Relaxed structures from a DFT study of Ta(NH2)Cl3 adsorbed on N-terminated ε-TaN(10-11)

They can include metastable forms and reference structures, such as a clean host or a free molecule. Learned potentials proposed many of the starting structures, and made any amorphous part.

A slab (Cl3H2N49Ta49), relaxed in rev-vdW-DF2 with the first 56 atoms held:
103
Lattice="10.7408 0 0 0 10.4199 0 0 0 25" pbc="T T F"
N 3.712 1.023 6
N 9.083 3.628 6
N 3.712 6.233 6
N 9.083 8.838 6
Ta 5.541 0 6.553
Ta 0.17 2.605 6.553
Ta 5.541 5.21 6.553
Ta 0.17 7.815 6.553
Ta 2.224 0 6.961
N 7.594 0.559 6.961
Ta 7.594 2.605 6.961
N 2.224 3.164 6.961
Ta 2.224 5.21 6.961
N 7.594 5.769 6.961
Ta 7.594 7.815 6.961
N 2.224 8.374 6.961
Ta 9.648 0 7.369
Ta 4.277 2.605 7.369
Ta 9.648 5.21 7.369
Ta 4.277 7.815 7.369
N 0.735 1.023 7.922
N 6.106 3.628 7.922
N 0.735 6.233 7.922
N 6.106 8.838 7.922
N 5.292 1.023 8.447
N 10.662 3.628 8.447
N 5.292 6.233 8.447
N 10.662 8.838 8.447
Ta 7.12 0 9
Ta 1.75 2.605 9
Ta 7.12 5.21 9
Ta 1.75 7.815 9
Ta 3.803 0 9.408
N 9.174 0.559 9.408
Ta 9.174 2.605 9.408
N 3.803 3.164 9.408
Ta 3.803 5.21 9.408
N 9.174 5.769 9.408
Ta 9.174 7.815 9.408
N 3.803 8.374 9.408
Ta 0.486 0 9.816
Ta 5.857 2.605 9.816
Ta 0.486 5.21 9.816
Ta 5.857 7.815 9.816
N 2.315 1.023 10.369
N 7.685 3.628 10.369
N 2.315 6.233 10.369
N 7.685 8.838 10.369
N 6.872 1.023 10.894
N 1.501 3.628 10.894
N 6.872 6.233 10.894
N 1.501 8.838 10.894
Ta 8.7 0 11.447
Ta 3.33 2.605 11.447
Ta 8.7 5.21 11.447
Ta 3.33 7.815 11.447
Ta 0.02 2.585 11.841
N 0.011 5.758 11.845
N 5.397 8.392 11.828
Ta 5.381 0.006 11.861
N 0.015 0.548 11.859
N 5.387 3.163 11.852
Ta 5.393 5.207 11.855
Ta 0.024 7.804 11.857
Ta 2.071 0.007 12.272
Ta 7.438 2.595 12.267
Ta 2.064 5.206 12.264
Ta 7.455 7.809 12.277
N 3.88 1.037 12.806
N 9.276 3.611 12.788
N 3.892 6.236 12.782
N 9.275 8.833 12.788
N 3.051 3.619 13.344
N 8.432 6.179 13.343
N 8.384 0.974 13.358
N 3.058 8.816 13.365
Ta 4.977 2.619 13.923
Ta 10.363 5.2 13.913
Ta 4.953 7.853 13.855
Ta 10.353 10.402 13.941
Ta 1.484 2.611 14.25
N 1.592 0.622 14.258
N 7.018 3.19 14.321
Ta 6.878 5.201 14.288
N 1.641 5.781 14.344
Ta 1.481 7.8 14.294
N 7.016 8.36 14.328
Ta 6.852 0.009 14.374
Ta 9.09 2.627 14.591
Ta 3.723 5.275 14.58
Ta 9.097 7.723 14.683
Ta 3.695 10.409 14.694
N 5.305 1.036 15.14
N 10.736 8.8 15.138
N 10.736 3.573 15.156
N 5.361 6.276 15.277
Ta 6.503 7.583 16.287
Cl 2.745 9.371 16.632
N 8.621 7.532 16.769
Cl 6.987 9.967 16.973
H 8.904 6.635 17.168
H 8.964 8.289 17.373
Cl 5.841 6.789 18.374

A slab (Cl3H2N49Ta49), relaxed in rev-vdW-DF2 with the first 56 atoms held:
103
Lattice="10.7408 0 0 0 10.4199 0 0 0 25" pbc="T T F"
N 3.712 1.023 6
N 9.083 3.628 6
N 3.712 6.233 6
N 9.083 8.838 6
Ta 5.541 0 6.553
Ta 0.17 2.605 6.553
Ta 5.541 5.21 6.553
Ta 0.17 7.815 6.553
Ta 2.224 0 6.961
N 7.594 0.559 6.961
Ta 7.594 2.605 6.961
N 2.224 3.164 6.961
Ta 2.224 5.21 6.961
N 7.594 5.769 6.961
Ta 7.594 7.815 6.961
N 2.224 8.374 6.961
Ta 9.648 0 7.369
Ta 4.277 2.605 7.369
Ta 9.648 5.21 7.369
Ta 4.277 7.815 7.369
N 0.735 1.023 7.922
N 6.106 3.628 7.922
N 0.735 6.233 7.922
N 6.106 8.838 7.922
N 5.292 1.023 8.447
N 10.662 3.628 8.447
N 5.292 6.233 8.447
N 10.662 8.838 8.447
Ta 7.12 0 9
Ta 1.75 2.605 9
Ta 7.12 5.21 9
Ta 1.75 7.815 9
Ta 3.803 0 9.408
N 9.174 0.559 9.408
Ta 9.174 2.605 9.408
N 3.803 3.164 9.408
Ta 3.803 5.21 9.408
N 9.174 5.769 9.408
Ta 9.174 7.815 9.408
N 3.803 8.374 9.408
Ta 0.486 0 9.816
Ta 5.857 2.605 9.816
Ta 0.486 5.21 9.816
Ta 5.857 7.815 9.816
N 2.315 1.023 10.369
N 7.685 3.628 10.369
N 2.315 6.233 10.369
N 7.685 8.838 10.369
N 6.872 1.023 10.894
N 1.501 3.628 10.894
N 6.872 6.233 10.894
N 1.501 8.838 10.894
Ta 8.7 0 11.447
Ta 3.33 2.605 11.447
Ta 8.7 5.21 11.447
Ta 3.33 7.815 11.447
Ta 0.017 7.808 11.837
N 5.384 8.381 11.824
N 0.019 0.552 11.856
Ta 0.02 2.593 11.851
N 5.384 3.162 11.858
Ta 5.386 5.207 11.866
N 0.01 5.771 11.857
Ta 5.388 10.413 11.852
Ta 2.079 0.003 12.284
Ta 7.444 2.61 12.26
Ta 2.066 5.205 12.266
Ta 7.436 7.804 12.261
N 3.899 1.016 12.82
N 9.273 3.627 12.786
N 3.889 6.237 12.799
N 9.281 8.831 12.792
N 8.423 1.006 13.334
N 8.398 6.194 13.349
N 3.017 8.8 13.344
N 3.046 3.585 13.355
Ta 10.374 0.001 13.942
Ta 5.01 2.596 13.923
Ta 10.332 5.234 13.921
Ta 4.948 7.84 13.881
Ta 6.892 10.395 14.247
N 1.636 0.605 14.314
Ta 1.475 2.607 14.266
N 7.008 3.241 14.307
Ta 6.816 5.251 14.298
N 1.608 5.756 14.29
N 7 8.384 14.294
Ta 1.587 7.764 14.446
Ta 9.087 2.647 14.592
Ta 3.679 5.214 14.637
Ta 9.097 7.86 14.603
Ta 3.736 10.367 14.691
N 5.426 0.965 15.112
N 10.722 3.59 15.16
N 10.696 8.817 15.174
N 5.338 6.311 15.273
N 1.897 7.518 16.642
Ta 4.027 7.466 16.561
H 1.418 6.65 16.909
Cl 3.43 5.078 17.127
H 1.45 8.294 17.137
Cl 3.508 9.907 17.118
Cl 5.786 7.681 18.083

A slab (Cl3H2N49Ta49), relaxed in rev-vdW-DF2 with the first 56 atoms held:
103
Lattice="10.7408 0 0 0 10.4199 0 0 0 25" pbc="T T F"
N 3.712 1.023 6
N 9.083 3.628 6
N 3.712 6.233 6
N 9.083 8.838 6
Ta 5.541 0 6.553
Ta 0.17 2.605 6.553
Ta 5.541 5.21 6.553
Ta 0.17 7.815 6.553
Ta 2.224 0 6.961
N 7.594 0.559 6.961
Ta 7.594 2.605 6.961
N 2.224 3.164 6.961
Ta 2.224 5.21 6.961
N 7.594 5.769 6.961
Ta 7.594 7.815 6.961
N 2.224 8.374 6.961
Ta 9.648 0 7.369
Ta 4.277 2.605 7.369
Ta 9.648 5.21 7.369
Ta 4.277 7.815 7.369
N 0.735 1.023 7.922
N 6.106 3.628 7.922
N 0.735 6.233 7.922
N 6.106 8.838 7.922
N 5.292 1.023 8.447
N 10.662 3.628 8.447
N 5.292 6.233 8.447
N 10.662 8.838 8.447
Ta 7.12 0 9
Ta 1.75 2.605 9
Ta 7.12 5.21 9
Ta 1.75 7.815 9
Ta 3.803 0 9.408
N 9.174 0.559 9.408
Ta 9.174 2.605 9.408
N 3.803 3.164 9.408
Ta 3.803 5.21 9.408
N 9.174 5.769 9.408
Ta 9.174 7.815 9.408
N 3.803 8.374 9.408
Ta 0.486 0 9.816
Ta 5.857 2.605 9.816
Ta 0.486 5.21 9.816
Ta 5.857 7.815 9.816
N 2.315 1.023 10.369
N 7.685 3.628 10.369
N 2.315 6.233 10.369
N 7.685 8.838 10.369
N 6.872 1.023 10.894
N 1.501 3.628 10.894
N 6.872 6.233 10.894
N 1.501 8.838 10.894
Ta 8.7 0 11.447
Ta 3.33 2.605 11.447
Ta 8.7 5.21 11.447
Ta 3.33 7.815 11.447
N 0.007 0.55 11.843
Ta 0.028 7.79 11.848
Ta 0.007 2.594 11.855
N 5.38 3.155 11.866
Ta 5.398 5.194 11.86
N 0.017 5.75 11.858
N 5.386 8.372 11.85
Ta 5.4 10.408 11.855
Ta 7.432 2.596 12.303
Ta 2.071 5.214 12.261
Ta 7.445 7.816 12.262
Ta 2.059 10.416 12.256
N 3.903 1.02 12.789
N 9.247 3.624 12.814
N 3.905 6.241 12.78
N 9.287 8.823 12.781
N 8.412 0.983 13.342
N 8.427 6.212 13.317
N 3.051 8.826 13.321
N 3.035 3.616 13.392
Ta 4.916 2.601 13.915
Ta 10.36 5.192 13.926
Ta 4.98 7.831 13.925
Ta 10.35 10.408 13.921
Ta 1.474 2.558 14.232
N 1.628 0.543 14.328
Ta 6.876 5.271 14.283
N 1.615 5.813 14.315
Ta 1.506 7.828 14.268
N 7.043 8.32 14.323
Ta 6.97 10.372 14.376
N 6.937 3.224 14.515
Ta 3.714 0.006 14.569
Ta 3.667 5.337 14.616
Ta 9.086 7.84 14.597
Ta 9.099 2.545 14.702
N 0.062 3.575 15.128
N 5.393 6.226 15.151
N 0.001 8.782 15.163
N 5.33 0.981 15.267
Cl 4.287 3.573 16.328
Ta 6.557 2.119 16.354
N 8.64 2.551 16.778
Cl 7.265 10.174 16.939
H 9.064 1.78 17.308
H 8.835 3.418 17.291
Cl 6.167 2.4 18.673

A slab (Cl3H2N49Ta49), relaxed in rev-vdW-DF2 with the first 56 atoms held:
103
Lattice="10.7408 0 0 0 10.4199 0 0 0 25" pbc="T T F"
N 3.712 1.023 6
N 9.083 3.628 6
N 3.712 6.233 6
N 9.083 8.838 6
Ta 5.541 0 6.553
Ta 0.17 2.605 6.553
Ta 5.541 5.21 6.553
Ta 0.17 7.815 6.553
Ta 2.224 0 6.961
N 7.594 0.559 6.961
Ta 7.594 2.605 6.961
N 2.224 3.164 6.961
Ta 2.224 5.21 6.961
N 7.594 5.769 6.961
Ta 7.594 7.815 6.961
N 2.224 8.374 6.961
Ta 9.648 0 7.369
Ta 4.277 2.605 7.369
Ta 9.648 5.21 7.369
Ta 4.277 7.815 7.369
N 0.735 1.023 7.922
N 6.106 3.628 7.922
N 0.735 6.233 7.922
N 6.106 8.838 7.922
N 5.292 1.023 8.447
N 10.662 3.628 8.447
N 5.292 6.233 8.447
N 10.662 8.838 8.447
Ta 7.12 0 9
Ta 1.75 2.605 9
Ta 7.12 5.21 9
Ta 1.75 7.815 9
Ta 3.803 0 9.408
N 9.174 0.559 9.408
Ta 9.174 2.605 9.408
N 3.803 3.164 9.408
Ta 3.803 5.21 9.408
N 9.174 5.769 9.408
Ta 9.174 7.815 9.408
N 3.803 8.374 9.408
Ta 0.486 0 9.816
Ta 5.857 2.605 9.816
Ta 0.486 5.21 9.816
Ta 5.857 7.815 9.816
N 2.315 1.023 10.369
N 7.685 3.628 10.369
N 2.315 6.233 10.369
N 7.685 8.838 10.369
N 6.872 1.023 10.894
N 1.501 3.628 10.894
N 6.872 6.233 10.894
N 1.501 8.838 10.894
Ta 8.7 0 11.447
Ta 3.33 2.605 11.447
Ta 8.7 5.21 11.447
Ta 3.33 7.815 11.447
Ta 0.029 2.578 11.849
N 0.008 5.758 11.845
N 0.014 0.539 11.858
N 5.386 3.16 11.853
Ta 5.394 5.205 11.857
Ta 0.009 7.803 11.855
N 5.38 8.381 11.864
Ta 5.394 10.415 11.858
Ta 2.067 0.004 12.265
Ta 7.444 2.599 12.263
Ta 2.065 5.206 12.259
Ta 7.432 7.811 12.29
N 3.898 1.021 12.79
N 9.287 3.609 12.784
N 3.902 6.242 12.796
N 9.259 8.833 12.795
N 8.409 0.992 13.331
N 3.057 3.62 13.332
N 8.442 6.183 13.352
N 3.028 8.822 13.388
Ta 4.971 2.612 13.926
Ta 10.367 5.177 13.903
Ta 4.912 7.835 13.91
Ta 10.349 10.392 13.929
Ta 6.915 0.047 14.35
N 1.616 0.589 14.317
Ta 1.52 2.603 14.269
N 7.031 3.18 14.318
Ta 6.874 5.189 14.267
N 1.629 5.766 14.329
Ta 1.47 7.779 14.253
N 6.981 8.392 14.349
Ta 3.662 0.085 14.632
Ta 9.101 2.622 14.592
Ta 3.711 5.251 14.589
Ta 9.064 7.744 14.682
N 5.354 1.027 15.138
N 0.012 8.77 15.143
N 0.009 3.566 15.153
N 5.374 6.209 15.291
N 4.484 8.851 15.938
Ta 6.6 7.476 16.27
H 3.815 8.31 16.498
H 5.017 9.453 16.588
Cl 7.308 9.864 16.926
Cl 8.857 6.863 17.069
Cl 5.718 6.957 18.403

A slab (Cl3H2N49Ta49), relaxed in rev-vdW-DF2 with the first 56 atoms held:
103
Lattice="10.7408 0 0 0 10.4199 0 0 0 25" pbc="T T F"
N 3.712 1.023 6
N 9.083 3.628 6
N 3.712 6.233 6
N 9.083 8.838 6
Ta 5.541 0 6.553
Ta 0.17 2.605 6.553
Ta 5.541 5.21 6.553
Ta 0.17 7.815 6.553
Ta 2.224 0 6.961
N 7.594 0.559 6.961
Ta 7.594 2.605 6.961
N 2.224 3.164 6.961
Ta 2.224 5.21 6.961
N 7.594 5.769 6.961
Ta 7.594 7.815 6.961
N 2.224 8.374 6.961
Ta 9.648 0 7.369
Ta 4.277 2.605 7.369
Ta 9.648 5.21 7.369
Ta 4.277 7.815 7.369
N 0.735 1.023 7.922
N 6.106 3.628 7.922
N 0.735 6.233 7.922
N 6.106 8.838 7.922
N 5.292 1.023 8.447
N 10.662 3.628 8.447
N 5.292 6.233 8.447
N 10.662 8.838 8.447
Ta 7.12 0 9
Ta 1.75 2.605 9
Ta 7.12 5.21 9
Ta 1.75 7.815 9
Ta 3.803 0 9.408
N 9.174 0.559 9.408
Ta 9.174 2.605 9.408
N 3.803 3.164 9.408
Ta 3.803 5.21 9.408
N 9.174 5.769 9.408
Ta 9.174 7.815 9.408
N 3.803 8.374 9.408
Ta 0.486 0 9.816
Ta 5.857 2.605 9.816
Ta 0.486 5.21 9.816
Ta 5.857 7.815 9.816
N 2.315 1.023 10.369
N 7.685 3.628 10.369
N 2.315 6.233 10.369
N 7.685 8.838 10.369
N 6.872 1.023 10.894
N 1.501 3.628 10.894
N 6.872 6.233 10.894
N 1.501 8.838 10.894
Ta 8.7 0 11.447
Ta 3.33 2.605 11.447
Ta 8.7 5.21 11.447
Ta 3.33 7.815 11.447
N 0.015 0.55 11.845
N 5.377 3.154 11.847
N 0.022 5.793 11.806
Ta 0.013 7.821 11.848
Ta 5.394 10.397 11.85
Ta 0.029 2.588 11.853
Ta 5.387 5.199 11.863
N 5.392 8.359 11.867
Ta 7.432 2.589 12.263
Ta 2.06 5.212 12.29
Ta 7.449 7.822 12.281
Ta 2.072 10.411 12.265
N 3.905 1.013 12.785
N 9.253 3.61 12.774
N 3.893 6.234 12.811
N 9.261 8.848 12.801
N 3.031 8.802 13.342
N 8.425 1.013 13.359
N 3.057 3.585 13.375
N 8.42 6.219 13.368
Ta 10.288 5.214 13.809
Ta 10.355 0.015 13.918
Ta 4.989 2.602 13.914
Ta 4.994 7.816 13.941
Ta 6.866 0 14.27
N 1.646 0.576 14.313
Ta 1.498 2.572 14.268
N 7.008 3.161 14.326
Ta 6.865 5.169 14.257
N 7.007 8.415 14.319
N 1.588 5.766 14.355
Ta 1.535 7.825 14.408
Ta 3.733 0.012 14.584
Ta 9.1 2.685 14.595
Ta 3.758 5.189 14.669
Ta 9.126 7.826 14.667
N 0.005 8.885 15.138
N 5.373 0.98 15.156
N 0.06 3.657 15.236
N 5.396 6.161 15.16
Ta 0.393 5.469 16.309
N 1.596 7.205 16.633
Cl 2.756 4.274 16.764
Cl 9.135 6.96 17.007
H 2.543 7.106 17.005
H 1.122 7.938 17.175
Cl 10.468 4.35 18.275

A slab (Cl3H2N49Ta49), relaxed in rev-vdW-DF2 with the first 56 atoms held:
103
Lattice="10.7408 0 0 0 10.4199 0 0 0 25" pbc="T T F"
N 3.712 1.023 6
N 9.083 3.628 6
N 3.712 6.233 6
N 9.083 8.838 6
Ta 5.541 0 6.553
Ta 0.17 2.605 6.553
Ta 5.541 5.21 6.553
Ta 0.17 7.815 6.553
Ta 2.224 0 6.961
N 7.594 0.559 6.961
Ta 7.594 2.605 6.961
N 2.224 3.164 6.961
Ta 2.224 5.21 6.961
N 7.594 5.769 6.961
Ta 7.594 7.815 6.961
N 2.224 8.374 6.961
Ta 9.648 0 7.369
Ta 4.277 2.605 7.369
Ta 9.648 5.21 7.369
Ta 4.277 7.815 7.369
N 0.735 1.023 7.922
N 6.106 3.628 7.922
N 0.735 6.233 7.922
N 6.106 8.838 7.922
N 5.292 1.023 8.447
N 10.662 3.628 8.447
N 5.292 6.233 8.447
N 10.662 8.838 8.447
Ta 7.12 0 9
Ta 1.75 2.605 9
Ta 7.12 5.21 9
Ta 1.75 7.815 9
Ta 3.803 0 9.408
N 9.174 0.559 9.408
Ta 9.174 2.605 9.408
N 3.803 3.164 9.408
Ta 3.803 5.21 9.408
N 9.174 5.769 9.408
Ta 9.174 7.815 9.408
N 3.803 8.374 9.408
Ta 0.486 0 9.816
Ta 5.857 2.605 9.816
Ta 0.486 5.21 9.816
Ta 5.857 7.815 9.816
N 2.315 1.023 10.369
N 7.685 3.628 10.369
N 2.315 6.233 10.369
N 7.685 8.838 10.369
N 6.872 1.023 10.894
N 1.501 3.628 10.894
N 6.872 6.233 10.894
N 1.501 8.838 10.894
Ta 8.7 0 11.447
Ta 3.33 2.605 11.447
Ta 8.7 5.21 11.447
Ta 3.33 7.815 11.447
Ta 0.028 2.579 11.848
N 5.386 3.164 11.848
N 0.01 5.754 11.845
N 0.014 0.541 11.863
Ta 5.392 5.205 11.852
Ta 0.012 7.802 11.853
N 5.385 8.374 11.863
Ta 5.393 10.414 11.859
Ta 2.063 0.004 12.264
Ta 7.443 2.598 12.264
Ta 2.066 5.205 12.261
Ta 7.436 7.814 12.295
N 3.898 1.032 12.786
N 9.286 3.607 12.787
N 3.902 6.24 12.791
N 9.262 8.836 12.793
N 8.394 0.984 13.34
N 3.055 3.621 13.326
N 8.438 6.186 13.339
N 3.038 8.825 13.385
Ta 4.973 2.623 13.92
Ta 10.365 5.186 13.913
Ta 4.918 7.828 13.9
Ta 10.341 10.393 13.933
Ta 1.464 7.779 14.238
N 1.605 0.595 14.313
Ta 1.515 2.606 14.266
N 7.026 3.181 14.318
Ta 6.898 5.188 14.284
N 1.645 5.77 14.337
Ta 6.903 0.027 14.379
N 6.986 8.37 14.369
Ta 3.664 0.116 14.633
Ta 9.095 2.624 14.595
Ta 3.738 5.231 14.579
Ta 9.09 7.719 14.688
N 5.343 1.035 15.14
N 0.025 8.774 15.138
N 0.009 3.563 15.157
N 5.386 6.213 15.283
Ta 6.59 7.476 16.329
Cl 3.94 8.691 16.337
N 8.691 7.356 16.785
Cl 7.03 9.85 17.01
H 9.002 6.447 17.128
H 9.016 8.081 17.436
Cl 6.069 6.508 18.394
